Relaxed structures: R-3m Sb(0001) on P6/mmm SrPd5(10-10)

6 cells of Sb(0001) on 4 of SrPd5(10-10), with [1-210] along [0001]; the film is strained by +1.4% and −4.2% in the plane and +2.1% along its normal. The learned potential PET-MAD placed the film on the substrate, for up to three pairs of terminations. DFT then relaxed up to 6 Å on each side of the interface, with the rest of the substrate held and the rest of the film rigid, and the same atoms of each slab alone.

The interface (Pd60Sb48Sr12), relaxed in r2SCAN+rVV10:
120
Lattice="4.3904 0 0 0 21.5494 0 0 0 40.32" pbc="T T F"
Pd 2.195 -0.001 6.548
Pd 2.195 5.386 6.548
Pd 2.195 10.773 6.548
Pd 2.195 16.161 6.548
Sr 0.002 2.695 6.693
Sr 0.002 8.082 6.693
Sr 0.002 13.469 6.693
Sr 0.002 18.857 6.693
Pd 0.001 -0.001 8.1
Pd 0.001 5.387 8.1
Pd 0.001 10.774 8.1
Pd 0.001 16.161 8.1
Pd 2.196 1.347 8.876
Pd 2.197 4.037 8.874
Pd 2.196 6.734 8.876
Pd 2.197 9.425 8.874
Pd 2.196 12.121 8.876
Pd 2.197 14.812 8.874
Pd 2.196 17.509 8.876
Pd 2.197 20.199 8.874
Pd 0.001 2.694 9.689
Pd 0.001 8.081 9.689
Pd 0.001 13.469 9.689
Pd 0.001 18.856 9.689
Sr 0.003 0.002 11.213
Pd 2.194 2.692 11.206
Sr 0.003 5.389 11.213
Pd 2.194 8.079 11.206
Sr 0.003 10.776 11.213
Pd 2.194 13.466 11.206
Sr 0.003 16.164 11.213
Pd 2.194 18.854 11.206
Pd 0 2.694 12.749
Pd 0 8.081 12.749
Pd 0 13.468 12.749
Pd 0 18.856 12.749
Pd 2.195 1.347 13.527
Pd 2.195 4.04 13.527
Pd 2.195 6.734 13.527
Pd 2.195 9.428 13.527
Pd 2.195 12.122 13.527
Pd 2.195 14.815 13.527
Pd 2.195 17.509 13.527
Pd 2.195 20.203 13.527
Pd 0 10.781 14.242
Pd 0 0.022 14.333
Pd 0 5.391 14.27
Pd 0 16.183 14.31
Pd 2.195 5.328 15.849
Sr 0 8.084 15.842
Pd 2.196 10.779 15.822
Sr 0 2.733 15.877
Sr 0.001 13.504 15.873
Pd 2.196 16.094 15.853
Sr 0 18.888 15.872
Pd 2.195 21.468 15.888
Pd 0.001 10.821 17.128
Pd 0 0.068 17.321
Pd 0 5.42 17.283
Pd 0.001 16.173 17.27
Pd 2.196 6.836 18.049
Pd 2.195 1.522 18.062
Pd 2.196 17.657 18.06
Pd 2.197 12.235 18.25
Pd 2.195 4.192 18.531
Pd 2.196 9.561 18.45
Pd 2.197 15.029 18.623
Pd 2.195 20.457 18.619
Pd 0.001 7.902 19.171
Pd 0 18.738 19.198
Pd 0 2.497 19.285
Pd 0.002 13.391 19.346
Sb 0.001 10.695 19.599
Sb 0.003 16.165 19.822
Sb 4.39 5.167 19.865
Sb 0 21.37 19.896
Sb 2.196 7.783 20.625
Sb 2.195 18.636 20.646
Sb 2.195 2.481 20.753
Sb 2.196 13.502 20.945
Sb 2.193 5.121 22.077
Sb 4.387 9.286 22.294
Sb 0 14.905 22.549
Sb 2.194 11.242 22.771
Sb 2.194 1.611 24.745
Sb 4.389 5.21 24.685
Sb 4.389 12.425 24.695
Sb 2.194 15.96 24.713
Sb 2.194 8.779 24.803
Sb 4.389 19.564 24.75
Sb 4.389 2.772 26.302
Sb 2.194 6.364 26.302
Sb 4.389 9.955 26.302
Sb 2.194 13.547 26.302
Sb 4.389 17.138 26.302
Sb 2.194 20.73 26.302
Sb 4.39 0.41 28.612
Sb 2.195 4.002 28.612
Sb 4.39 7.593 28.612
Sb 2.195 11.185 28.612
Sb 4.39 14.776 28.612
Sb 2.195 18.368 28.612
Sb 2.196 1.558 30.133
Sb 0 5.149 30.133
Sb 2.196 8.741 30.133
Sb 0 12.333 30.133
Sb 2.196 15.924 30.133
Sb 0 19.516 30.133
Sb 0.002 2.683 32.509
Sb 2.197 6.275 32.509
Sb 0.002 9.866 32.509
Sb 2.197 13.458 32.509
Sb 0.002 17.049 32.509
Sb 2.197 20.641 32.509
Sb 0.002 0.24 34.043
Sb 2.197 3.831 34.043
Sb 0.002 7.423 34.043
Sb 2.197 11.014 34.043
Sb 0.002 14.606 34.043
Sb 2.197 18.198 34.043

The strained slab of R-3m Sb(0001) alone (Sb48), relaxed in r2SCAN+rVV10:
48
Lattice="4.3904 0 0 0 21.5494 0 0 0 26.88" pbc="T T F"
Sb 4.376 2.953 6.836
Sb 2.181 6.543 6.837
Sb 4.376 10.136 6.838
Sb 2.181 13.728 6.837
Sb 4.376 17.319 6.836
Sb 2.181 20.911 6.837
Sb 4.376 0.528 8.381
Sb 2.181 4.118 8.38
Sb 4.376 7.71 8.38
Sb 2.181 11.303 8.381
Sb 4.376 14.894 8.381
Sb 2.181 18.485 8.38
Sb 2.181 1.637 10.746
Sb 4.376 5.229 10.746
Sb 2.181 8.82 10.746
Sb 4.376 12.412 10.746
Sb 2.181 16.003 10.746
Sb 4.376 19.595 10.746
Sb 4.376 2.795 12.283
Sb 2.181 6.387 12.283
Sb 4.376 9.979 12.283
Sb 2.181 13.57 12.283
Sb 4.376 17.162 12.283
Sb 2.181 20.753 12.283
Sb 4.377 0.434 14.593
Sb 2.181 4.025 14.593
Sb 4.377 7.617 14.593
Sb 2.181 11.208 14.593
Sb 4.377 14.8 14.593
Sb 2.181 18.392 14.593
Sb 2.182 1.581 16.113
Sb 4.377 5.173 16.113
Sb 2.182 8.765 16.113
Sb 4.377 12.356 16.113
Sb 2.182 15.948 16.113
Sb 4.377 19.539 16.113
Sb 4.379 2.707 18.49
Sb 2.184 6.298 18.49
Sb 4.379 9.89 18.49
Sb 2.184 13.481 18.49
Sb 4.379 17.073 18.49
Sb 2.184 20.665 18.49
Sb 4.379 0.263 20.023
Sb 2.184 3.855 20.023
Sb 4.379 7.446 20.023
Sb 2.184 11.038 20.023
Sb 4.379 14.63 20.023
Sb 2.184 18.221 20.023

The interface (Pd60Sb48Sr12), relaxed in r2SCAN+rVV10:
120
Lattice="4.3904 0 0 0 21.5494 0 0 0 40.96" pbc="T T F"
Pd 0.001 5.384 6.717
Pd 0.001 10.771 6.717
Pd 0.001 16.159 6.717
Pd 0.001 21.546 6.717
Pd 2.197 1.328 7.315
Pd 2.198 4.053 7.311
Pd 2.197 6.715 7.315
Pd 2.198 9.441 7.311
Pd 2.197 12.102 7.315
Pd 2.198 14.828 7.311
Pd 2.197 17.49 7.315
Pd 2.198 20.215 7.311
Pd 0.002 2.691 7.946
Pd 0.002 8.079 7.946
Pd 0.002 13.466 7.946
Pd 0.002 18.854 7.946
Sr 4.385 0 9.636
Pd 2.195 2.693 9.626
Sr 4.385 5.388 9.636
Pd 2.195 8.08 9.626
Sr 4.385 10.775 9.636
Pd 2.195 13.467 9.626
Sr 4.385 16.162 9.636
Pd 2.195 18.855 9.626
Pd 0.001 2.692 11.176
Pd 0.001 8.08 11.176
Pd 0.001 13.467 11.176
Pd 0.001 18.855 11.176
Pd 2.195 1.347 11.943
Pd 2.195 4.04 11.943
Pd 2.195 6.734 11.943
Pd 2.195 9.428 11.943
Pd 2.195 12.122 11.943
Pd 2.195 14.815 11.943
Pd 2.195 17.509 11.943
Pd 2.195 20.203 11.943
Pd 0 0 12.721
Pd 0 5.387 12.721
Pd 0 10.775 12.721
Pd 0 16.162 12.721
Sr 4.367 8.074 14.21
Pd 2.216 0.008 14.286
Sr 0.006 2.675 14.269
Pd 2.182 5.345 14.251
Pd 2.179 10.816 14.254
Sr 0 13.486 14.279
Pd 2.219 16.173 14.29
Sr 0.032 18.86 14.296
Pd 4.364 5.355 15.733
Pd 4.361 10.777 15.726
Pd 0.036 0 15.775
Pd 0.038 16.186 15.757
Pd 2.14 6.727 16.527
Pd 2.144 9.398 16.519
Pd 2.176 4.05 16.645
Pd 2.228 14.755 16.628
Pd 2.268 20.201 16.64
Pd 2.235 1.368 16.658
Pd 2.161 12.065 16.674
Pd 2.27 17.497 16.704
Pd 4.349 8.056 17.223
Pd 0.012 2.753 17.371
Pd 4.37 13.327 17.39
Pd 0.084 18.828 17.491
Sr 0.288 0.084 18.746
Sr 4.093 10.587 18.741
Sr 0.258 15.919 18.662
Sr 3.99 5.521 18.753
Pd 2.116 8.081 18.884
Pd 2.208 2.753 19.099
Pd 2.154 13.413 19.141
Pd 2.324 19.059 19.144
Sb 0.173 18.565 20.462
Sb 2.922 1.349 21.194
Sb 1.345 4.337 21.174
Sb 1.167 12.023 21.226
Sb 2.766 15.14 21.226
Sb 2.938 8.145 21.268
Sb 2.527 20.04 21.821
Sb 0.73 16.553 22.691
Sb 3.292 5.708 22.765
Sb 0.801 9.399 22.759
Sb 3.26 12.92 22.925
Sb 0.847 2.18 22.96
Sb 0.946 6.928 24.989
Sb 0.919 14.145 25.021
Sb 3.045 17.686 25.024
Sb 3.045 3.339 25.054
Sb 3.065 10.482 25.067
Sb 0.89 21.251 25.057
Sb 3.085 0.883 26.598
Sb 0.89 4.475 26.598
Sb 3.085 8.066 26.598
Sb 0.89 11.658 26.598
Sb 3.085 15.249 26.598
Sb 0.89 18.841 26.598
Sb 0.89 2.113 28.909
Sb 3.085 5.704 28.909
Sb 0.89 9.296 28.909
Sb 3.085 12.888 28.909
Sb 0.89 16.479 28.909
Sb 3.085 20.071 28.909
Sb 3.086 3.261 30.429
Sb 0.891 6.852 30.429
Sb 3.086 10.444 30.429
Sb 0.891 14.035 30.429
Sb 3.086 17.627 30.429
Sb 0.891 21.218 30.429
Sb 3.088 0.794 32.805
Sb 0.893 4.386 32.805
Sb 3.088 7.978 32.805
Sb 0.893 11.569 32.805
Sb 3.088 15.161 32.805
Sb 0.893 18.752 32.805
Sb 0.893 1.942 34.339
Sb 3.088 5.534 34.339
Sb 0.893 9.126 34.339
Sb 3.088 12.717 34.339
Sb 0.893 16.309 34.339
Sb 3.088 19.9 34.339
